Relaxed structures from a DFT study of Si(CH3)3 adsorbed on W(110)

They can include metastable forms and reference structures, such as a clean host or a free molecule. Learned potentials proposed many of the starting structures, and made any amorphous part.

A slab (C3H9SiW64), relaxed in rev-vdW-DF2 with the first 32 atoms held:
77
Lattice="10.9878 0 0 -3.6626 10.3594 0 0 0 25" pbc="T T F"
W 0 0 6
W 2.747 0 6
W 5.494 0 6
W 8.241 0 6
W -0.916 2.59 6
W 1.831 2.59 6
W 4.578 2.59 6
W 7.325 2.59 6
W -1.831 5.18 6
W 0.916 5.18 6
W 3.663 5.18 6
W 6.41 5.18 6
W -2.747 7.769 6
W 0 7.769 6
W 2.747 7.769 6
W 5.494 7.769 6
W 0.916 1.295 8.243
W 3.663 1.295 8.243
W 6.41 1.295 8.243
W 9.156 1.295 8.243
W 0 3.885 8.243
W 2.747 3.885 8.243
W 5.494 3.885 8.243
W 8.241 3.885 8.243
W -0.916 6.475 8.243
W 1.831 6.475 8.243
W 4.578 6.475 8.243
W 7.325 6.475 8.243
W -1.831 9.064 8.243
W 0.916 9.064 8.243
W 3.663 9.064 8.243
W 6.41 9.064 8.243
W 2.748 0 10.481
W 5.493 0.004 10.489
W 8.24 0.001 10.494
W -0.915 2.591 10.49
W 1.824 2.595 10.492
W 4.578 2.59 10.482
W 7.321 2.59 10.489
W -1.829 5.17 10.489
W 0.91 5.184 10.502
W 3.655 5.184 10.492
W 6.41 5.179 10.481
W -2.744 7.768 10.482
W 0.01 7.77 10.489
W 2.746 7.768 10.49
W 5.497 7.77 10.487
W -3.662 10.357 10.487
W 0.918 1.273 12.634
W 2.768 3.869 12.628
W 8.223 3.885 12.646
W 4.6 6.48 12.634
W 0.91 9.081 12.646
W 3.66 1.294 12.657
W 6.405 1.298 12.661
W 9.151 1.287 12.651
W 5.494 3.888 12.657
W -0.928 6.483 12.663
W 7.333 6.472 12.652
W -1.827 9.058 12.652
W 3.668 9.073 12.651
W 6.412 9.062 12.659
W -0.009 3.869 12.756
W 1.844 6.488 12.756
H 0.147 2.943 14.679
H 2.77 6.652 14.677
Si 0.229 5.666 14.873
C 0.167 3.817 15.401
C 1.955 6.332 15.399
H 1.062 3.603 16.005
H -0.744 3.669 16.001
H 2.458 5.555 15.994
H -1.983 6.146 15.984
H 1.793 7.235 16.007
H -0.951 7.599 15.982
C -0.953 6.508 16.108
H -0.611 6.267 17.13

A slab (C3H9SiW64), relaxed in rev-vdW-DF2 with the first 32 atoms held:
77
Lattice="10.9878 0 0 -3.6626 10.3594 0 0 0 25" pbc="T T F"
W 0 0 6
W 2.747 0 6
W 5.494 0 6
W 8.241 0 6
W -0.916 2.59 6
W 1.831 2.59 6
W 4.578 2.59 6
W 7.325 2.59 6
W -1.831 5.18 6
W 0.916 5.18 6
W 3.663 5.18 6
W 6.41 5.18 6
W -2.747 7.769 6
W 0 7.769 6
W 2.747 7.769 6
W 5.494 7.769 6
W 0.916 1.295 8.243
W 3.663 1.295 8.243
W 6.41 1.295 8.243
W 9.156 1.295 8.243
W 0 3.885 8.243
W 2.747 3.885 8.243
W 5.494 3.885 8.243
W 8.241 3.885 8.243
W -0.916 6.475 8.243
W 1.831 6.475 8.243
W 4.578 6.475 8.243
W 7.325 6.475 8.243
W -1.831 9.064 8.243
W 0.916 9.064 8.243
W 3.663 9.064 8.243
W 6.41 9.064 8.243
W 2.74 0.005 10.492
W 5.494 -0.001 10.481
W 10.982 0.004 10.502
W -0.906 2.59 10.489
W 1.83 2.589 10.49
W 4.581 2.59 10.487
W 7.328 2.588 10.482
W -1.83 5.18 10.481
W 0.914 5.183 10.489
W 3.662 5.18 10.494
W 6.41 5.177 10.487
W 0 7.769 10.482
W 2.743 7.77 10.489
W 5.495 7.771 10.49
W 8.234 7.775 10.492
W 4.581 10.35 10.489
W 3.684 1.3 12.634
W -0.006 3.902 12.646
W 7.327 6.453 12.634
W -1.81 9.049 12.628
W 3.645 9.064 12.646
W 6.417 1.293 12.652
W 9.144 1.304 12.662
W 2.752 3.893 12.651
W 5.497 3.883 12.659
W 8.246 3.878 12.652
W -0.918 6.473 12.657
W 1.826 6.478 12.66
W 4.572 6.467 12.651
W 0.916 9.068 12.657
W 0.928 1.308 12.756
W 6.401 9.049 12.756
H 1.854 1.472 14.679
H 6.557 8.123 14.679
Si 10.302 0.486 14.873
C 1.038 1.157 15.402
C 6.58 8.997 15.402
H 1.54 0.382 16.002
H 8.087 0.963 15.98
H 0.874 2.062 16.005
H 9.118 2.417 15.982
H 5.672 8.849 16.005
H 7.478 8.782 16.002
C 9.116 1.326 16.107
H 9.457 1.083 17.128

A slab (C3H9SiW64), relaxed in rev-vdW-DF2 with the first 32 atoms held:
77
Lattice="10.9878 0 0 -3.6626 10.3594 0 0 0 25" pbc="T T F"
W 0 0 6
W 2.747 0 6
W 5.494 0 6
W 8.241 0 6
W -0.916 2.59 6
W 1.831 2.59 6
W 4.578 2.59 6
W 7.325 2.59 6
W -1.831 5.18 6
W 0.916 5.18 6
W 3.663 5.18 6
W 6.41 5.18 6
W -2.747 7.769 6
W 0 7.769 6
W 2.747 7.769 6
W 5.494 7.769 6
W 0.916 1.295 8.243
W 3.663 1.295 8.243
W 6.41 1.295 8.243
W 9.156 1.295 8.243
W 0 3.885 8.243
W 2.747 3.885 8.243
W 5.494 3.885 8.243
W 8.241 3.885 8.243
W -0.916 6.475 8.243
W 1.831 6.475 8.243
W 4.578 6.475 8.243
W 7.325 6.475 8.243
W -1.831 9.064 8.243
W 0.916 9.064 8.243
W 3.663 9.064 8.243
W 6.41 9.064 8.243
W 2.748 0.001 10.484
W 5.498 0.002 10.493
W 1.822 2.596 10.488
W 4.575 2.588 10.48
W 7.324 2.59 10.486
W 10.064 2.599 10.503
W -1.821 5.17 10.505
W 0.912 5.181 10.495
W 3.664 5.18 10.482
W 6.417 5.176 10.489
W -2.747 7.77 10.486
W 0 7.779 10.478
W 2.747 7.767 10.491
W 5.493 7.769 10.488
W -3.662 10.358 10.485
W 4.582 10.358 10.49
W 0.915 1.273 12.633
W 6.405 1.288 12.644
W 9.155 1.266 12.646
W 2.768 3.893 12.635
W 5.474 3.885 12.633
W 7.309 6.494 12.642
W 3.658 1.294 12.654
W 8.22 3.863 12.741
W -0.913 6.498 12.669
W 1.85 6.478 12.651
W 4.58 6.477 12.662
W -1.834 9.059 12.653
W 0.906 9.057 12.653
W 3.662 9.062 12.667
W 6.407 9.06 12.662
W 0.019 3.887 12.752
H 0.826 3.228 14.673
H 7.382 3.483 14.705
Si -1.285 4.892 14.839
C 0.16 3.764 15.418
C 8.082 4.03 15.405
H -0.25 6.981 15.845
H 7.44 4.782 15.887
H -2.032 7.084 15.853
H -0.242 2.942 16.029
H 0.868 4.377 15.996
C -1.177 6.409 15.989
H 8.364 3.247 16.126
H -1.193 6.015 17.021
